Relaxed point defects in NiRh3 (Pm-3m)

Each is one defect in a periodic cell, named by the atoms that it adds and removes. Nearby atoms may have rearranged, and its site needn't be the most stable one. Unless it was free, the lattice is the bulk crystal's, which may come from another functional.

One interstitial H atom (HNi9Rh27, net moment 23.7 μB), relaxed in r2SCAN with the lattice free:
37
Lattice="11.2429 -3.7544 7.5085 3.7486 -7.5076 11.2618 11.2436 -11.2613 11.2627" pbc="T T T"
Rh 5.647 -3.756 5.623
Rh 5.646 -5.626 7.504
Ni 11.229 -3.755 7.507
Rh 9.388 -7.507 9.385
Rh 7.525 -5.622 9.375
Rh 11.259 -5.641 9.393
Rh 9.393 -9.385 11.261
Rh 13.14 -9.35 11.264
H 5.645 -7.508 11.261
Ni 7.555 -7.507 11.262
Ni 11.264 -7.508 11.263
Rh 9.397 -11.263 13.138
Rh 7.526 -9.394 13.145
Rh 11.26 -9.376 13.147
Rh 15.02 -9.376 13.147
Rh 13.14 -11.263 13.177
Rh 13.139 -13.144 15.018
Ni 7.521 -11.262 15.015
Ni 11.264 -11.264 15.016
Ni 15.014 -11.262 15.016
Rh 9.393 -9.389 15.013
Rh 13.14 -9.381 15.018
Rh 13.138 -15.013 16.9
Rh 11.267 -13.139 16.892
Rh 15.008 -13.148 16.884
Rh 18.768 -13.148 16.885
Rh 13.144 -11.263 16.891
Rh 16.888 -11.261 16.854
Ni 11.27 -15.013 18.768
Ni 15.013 -15.015 18.77
Ni 18.764 -15.016 18.768
Rh 16.889 -13.174 18.768
Rh 13.143 -13.139 18.768
Rh 15.008 -16.883 20.639
Rh 16.888 -15.016 20.646
Rh 20.634 -16.893 22.525
Rh 20.633 -18.768 24.402
